Relaxed point defects in Ba4Ir2O9 (P-3m1)

Each is one defect in a periodic cell, named by the atoms that it adds and removes. Nearby atoms may have rearranged, and its site needn't be the most stable one. Unless it was free, the lattice is the bulk crystal's, which may come from another functional.

One O vacancy (Ba16Ir8O35, net moment 16 μB), relaxed in r2SCAN:
59
Lattice="-5.8545 0 8.0394 0 0 -16.0788 0 -10.1404 8.0394" pbc="T T T"
O -1.517 -0.919 -10.289
Ir -2.893 -1.707 -9.219
O -2.936 -0.005 -8.074
Ba -2.89 -5.095 -7.963
O -1.45 -2.542 -8.004
Ba -5.817 -0.024 -7.95
O -1.381 -7.645 -7.91
Ba -2.931 -1.714 -5.859
O -4.456 -4.271 -5.837
O -1.476 -9.329 -5.721
O -2.854 -6.936 -5.671
O -1.352 -4.166 -5.734
O -5.779 -1.896 -5.71
Ba -2.901 -5.098 -3.973
Ba -5.748 -0.011 -3.978
O -0.621 -7.878 -2.831
Ba -3.112 -8.615 -2.316
O -4.518 -5.977 -2.233
Ba -5.852 -3.388 -2.161
O -2.91 -3.247 -2.238
O -1.563 -0.869 -2.183
O -4.256 -0.84 -2.125
Ir -0.375 -6.538 -1.537
Ir -5.845 -6.77 -1.097
Ir -2.902 -1.707 -1.096
O -1.5 -7.533 -0.241
O -0.057 -5.095 -0.191
O -4.406 -7.617 0.015
O -1.448 -2.531 0.042
O -5.837 -5.077 0.061
Ba -3.003 -5.025 0.1
O -4.381 -2.553 0.052
O -2.868 -0.071 0.13
Ba -5.815 -0.031 0.064
Ir -2.903 -8.436 1.098
Ir -5.843 -3.386 1.226
O -1.46 -9.181 2.106
O -2.857 -6.867 2.174
O -1.324 -4.231 2.226
O -4.171 -9.24 2.291
O -4.467 -4.149 2.301
O -5.851 -1.813 2.306
Ba -2.889 -1.718 2.324
Ba -5.809 -6.78 2.368
Ba -0.079 -10.095 4.004
Ba -2.881 -5.131 4.038
O -5.125 -5.665 5.263
O -4.247 -0.935 5.721
O -2.875 -3.29 5.789
Ba -5.796 -3.149 5.772
O -0.044 -8.345 5.854
O -1.431 -6.025 5.92
Ba -2.783 -8.53 5.994
O -4.38 -2.545 8.03
O -4.151 -7.76 8.12
Ir -5.836 -3.416 9.193
Ir -2.843 -8.504 9.337
Ba -5.809 -6.776 10.042
O -4.198 -9.265 10.434
